Relaxed point defects in TaLiCu2Se4 (P-42m)

Each is one defect in a periodic cell, named by the atoms that it adds and removes. Nearby atoms may have rearranged, and its site needn't be the most stable one. Unless it was free, the lattice is the bulk crystal's, which may come from another functional.

Hf in place of one Ta atom (Cu12HfLi6Se24Ta5, charge -1), loosely relaxed in r2SCAN:
48
Lattice="5.6554 -5.6554 6.2582 5.6554 -5.6554 -6.2582 5.6554 11.3109 0" pbc="T T T"
Hf 11.309 5.654 -6.255
Se 7.097 -4.214 -4.808
Se 9.869 4.215 -4.809
Li 11.305 5.656 -3.162
Li 5.656 0 -3.132
Li 11.305 0.001 -3.132
Se 9.862 -9.864 -1.451
Se 7.094 9.869 -1.451
Se 4.258 -4.256 -1.403
Se 9.904 -4.259 -1.412
Se 7.051 -1.397 -1.41
Se 12.69 -1.394 -1.416
Se 4.271 1.396 -1.417
Se 9.909 1.4 -1.412
Se 7.053 4.263 -1.414
Se 12.702 4.26 -1.403
Cu 11.312 -8.467 0.003
Cu 8.478 -5.658 0.011
Ta 11.306 -5.654 -0.001
Cu 5.659 -2.829 0.008
Cu 11.305 -2.826 -0.006
Cu 2.842 -0.003 -0.001
Ta 5.654 0 0.001
Cu 8.481 -0.001 0.003
Ta 11.307 0.002 0
Cu 14.12 -0.001 0.002
Cu 5.659 2.827 -0.007
Cu 11.307 2.829 0.006
Ta 5.654 5.656 -0.002
Cu 8.483 5.656 0.008
Ta 11.308 5.656 0.005
Cu 5.655 8.467 0.001
Se 9.918 -7.04 1.415
Se 7.049 -4.261 1.418
Se 12.705 -4.258 1.404
Se 4.271 -1.394 1.411
Se 9.912 -1.397 1.414
Se 7.05 1.397 1.413
Se 12.693 1.395 1.411
Se 4.257 4.259 1.403
Se 9.911 4.258 1.414
Se 7.046 7.038 1.414
Li 5.646 0.001 3.13
Li 11.313 0.005 3.129
Li 11.293 5.65 3.169
Se 7.043 -1.385 4.84
Se 9.917 1.388 4.84
Cu 8.48 0 6.246

Hf in place of one Ta atom (Cu12HfLi6Se24Ta5, charge +1), loosely relaxed in r2SCAN:
48
Lattice="5.6554 -5.6554 6.2582 5.6554 -5.6554 -6.2582 5.6554 11.3109 0" pbc="T T T"
Hf 11.308 5.656 -6.249
Se 7.09 -4.229 -4.804
Se 9.879 4.234 -4.802
Li 5.655 -5.653 -3.143
Li 5.686 -0.011 -3.13
Li 11.278 0.018 -3.13
Se 9.877 -9.865 -1.446
Se 7.05 -7.042 -1.407
Se 9.905 -4.239 -1.407
Se 7.058 -1.408 -1.404
Se 12.689 -1.361 -1.435
Se 4.271 1.361 -1.434
Se 9.901 1.412 -1.407
Se 7.05 4.244 -1.41
Se 9.912 7.045 -1.408
Se 7.075 9.873 -1.449
Cu 11.336 -8.453 0.004
Cu 8.48 -5.651 0.011
Ta 11.306 -5.632 -0.002
Cu 5.653 -2.835 0.01
Cu 11.327 -2.81 -0.007
Cu 2.848 -0.017 -0.003
Ta 5.666 -0.011 0
Cu 8.48 0 0.004
Ta 11.294 0.012 -0.001
Cu 14.113 0.002 0.004
Cu 5.638 2.813 -0.007
Cu 11.316 2.835 0.008
Ta 5.655 5.636 -0.005
Cu 8.481 5.649 0.006
Ta 11.307 5.654 0.006
Cu 5.634 8.453 0.002
Se 9.94 -7.027 1.419
Se 7.043 -4.272 1.426
Se 12.711 -4.258 1.408
Se 4.275 -1.381 1.424
Se 9.918 -1.395 1.409
Se 7.042 1.393 1.41
Se 12.688 1.379 1.424
Se 4.253 4.263 1.408
Se 9.915 4.264 1.419
Se 7.025 7.026 1.415
Li 5.633 0.034 3.126
Li 11.322 -0.029 3.123
Li 11.289 5.652 3.155
Se 7.032 -1.362 4.82
Se 9.928 1.368 4.82
Cu 8.481 0 6.247

Hf in place of one Ta atom (Cu12HfLi6Se24Ta5, atomic moments summing to 0.8 μB), loosely relaxed in r2SCAN:
48
Lattice="5.6554 -5.6554 6.2582 5.6554 -5.6554 -6.2582 5.6554 11.3109 0" pbc="T T T"
Hf 11.308 5.656 -6.252
Se 7.09 -4.222 -4.806
Se 9.874 4.223 -4.805
Li 5.653 -5.655 -3.147
Li 5.677 -0.008 -3.131
Li 11.284 0.01 -3.13
Se 9.874 -9.867 -1.445
Se 7.047 -7.045 -1.401
Se 9.905 -4.244 -1.408
Se 7.056 -1.406 -1.406
Se 12.689 -1.374 -1.428
Se 4.271 1.375 -1.429
Se 9.903 1.409 -1.407
Se 7.053 4.247 -1.41
Se 9.913 7.047 -1.402
Se 7.082 9.872 -1.446
Cu 11.323 -8.455 0.002
Cu 8.479 -5.652 0.009
Ta 11.304 -5.636 -0.003
Cu 5.654 -2.832 0.009
Cu 11.317 -2.815 -0.006
Cu 2.848 -0.003 0.001
Ta 5.665 -0.008 -0.001
Cu 8.481 -0.001 0.003
Ta 11.296 0.009 -0.001
Cu 14.113 -0.001 0.003
Cu 5.647 2.816 -0.007
Cu 11.311 2.832 0.008
Ta 5.657 5.637 -0.004
Cu 8.482 5.65 0.007
Ta 11.308 5.655 0.007
Cu 5.643 8.456 0.002
Se 9.932 -7.03 1.416
Se 7.046 -4.265 1.418
Se 12.709 -4.258 1.405
Se 4.272 -1.385 1.418
Se 9.915 -1.396 1.41
Se 7.047 1.396 1.41
Se 12.691 1.385 1.419
Se 4.254 4.258 1.405
Se 9.915 4.263 1.416
Se 7.032 7.029 1.414
Li 5.636 0.023 3.126
Li 11.321 -0.019 3.125
Li 11.3 5.655 3.159
Se 7.034 -1.369 4.827
Se 9.925 1.373 4.827
Cu 8.48 -0.001 6.247
